Relaxed surfaces of Y8C3OSe4 (R-3m)

Miller indices refer to the conventional cell with roughly a = 7.5 Å, c = 19.6 Å. A slab's termination, or an adsorbate's site, needn't be the most stable one. Unless it was free, the lattice is the bulk crystal's, which may come from another functional.

A (01-12) slab (6 C, 2 O, 8 Se and 16 Y atoms), relaxed in r2SCAN with the first 16 atoms held:
32
Lattice="7.4809 0 0 0 7.8151 0 0 0 23.743" pbc="T T F"
Y 0 0.214 10.405
Y 3.74 0.252 10.377
Se 1.87 2.444 10.536
Se 5.611 2.444 10.536
C 1.87 6.352 10.536
C 5.611 6.352 10.536
Y 0 4.636 10.694
Y 3.74 4.675 10.666
Y 1.832 6.275 13.049
Y 5.649 6.275 13.049
Se 0 0.654 13.235
Se 3.74 0.654 13.235
C 0 4.562 13.235
O 3.74 4.562 13.235
Y 1.832 2.848 13.421
Y 5.649 2.848 13.421
Se 0 4.271 7.49
Se 3.74 4.268 7.588
Y 1.926 2.021 7.835
Y 5.555 2.021 7.835
C 3.74 0.418 7.949
O 0 0.428 8.057
Y 1.907 6.432 8.113
Y 5.574 6.432 8.113
Y 3.74 4.449 15.723
Y 0 4.494 15.718
C 1.897 2.755 15.753
C 5.584 2.755 15.753
Y 0 1.137 15.987
Y 3.74 1.118 15.98
Se 1.879 6.65 16.182
Se 5.602 6.65 16.182
